Relaxed point defects in SnTi3O8 (P2/m)

Each is one defect in a periodic cell, named by the atoms that it adds and removes. Nearby atoms may have rearranged, and its site needn't be the most stable one. Unless it was free, the lattice is the bulk crystal's, which may come from another functional.

One interstitial Li atom (LiO48Sn6Ti18, net moment 0.8 μB), relaxed in r2SCAN with the lattice free:
73
Lattice="9.3573 -0.0001 -4.6237 -9.3607 0.0042 13.9295 -9.3643 -9.0356 18.5784" pbc="T T T"
Ti 4.874 -0.054 0.023
O 3.797 -1.504 0.913
O 1.506 0.002 1.407
Ti 2.347 -1.5 2.284
O -1.5 -0.006 3.212
O 3.276 -3.026 3.25
O 3.273 -0.015 3.264
O 0.957 -1.512 3.684
Sn -0.01 -0.016 4.659
O 3.78 -4.533 5.565
O -0.965 -1.524 5.616
O -3.257 -0.022 6.039
O 1.5 -3.025 6.1
O 1.503 -0.005 6.085
Ti 2.327 -4.516 6.926
Ti -2.389 -1.577 6.969
O -1.539 -0.012 7.85
O -1.504 -3.025 7.856
O 0.955 -4.533 8.339
O 0.948 -1.494 8.346
O -3.795 -1.521 8.389
Ti -4.702 -3.056 9.28
Sn 0.018 -3.023 9.302
Ti -4.626 -0.069 9.308
Sn -0.106 -0.019 9.295
O -5.566 -1.509 10.203
O -0.974 -4.516 10.259
O -0.988 -1.54 10.263
O -3.304 -3.029 10.698
Ti -2.407 -4.501 11.609
Ti -2.41 -1.566 11.619
Ti -6.912 -1.471 11.663
O -6.073 -6.014 12.546
O -1.495 -6.05 12.511
O -6.089 -3.003 12.536
O -1.499 -3.024 12.516
O -3.795 -4.523 13.045
O -3.783 -1.528 13.035
Ti -4.577 -6.023 13.923
Ti -4.783 -3.043 13.978
O -5.574 -7.537 14.816
O -5.572 -4.526 14.852
O -7.875 -6.023 15.353
O -3.293 -6.03 15.354
O -7.855 -3.009 15.376
O -3.29 -3.02 15.37
Ti -6.952 -7.498 16.062
Ti -2.383 -7.581 16.297
Ti -6.923 -4.522 16.331
O -6.096 -9.029 17.187
O -6.105 -6.059 17.175
O -8.406 -7.565 17.643
O -8.393 -4.531 17.626
O -3.791 -7.538 17.694
Li -6.962 -8.184 18.582
Sn -9.353 -6.04 18.59
Ti -4.678 -6.05 18.632
Sn -9.359 -3.022 18.582
O -10.347 -7.531 19.546
O -5.563 -7.547 19.523
O -10.329 -4.533 19.538
O -7.842 -6.035 20.037
Ti -11.779 -4.548 20.889
Ti -6.869 -7.506 21.104
O -10.875 -6.031 21.781
O -8.397 -7.534 22.292
O -13.165 -4.532 22.313
Sn -9.394 -6.022 23.224
O -10.334 -7.538 24.186
O -12.655 -6.038 24.625
Ti -11.736 -7.498 25.574
O -13.155 -7.531 26.956
O -12.652 -9.03 29.275
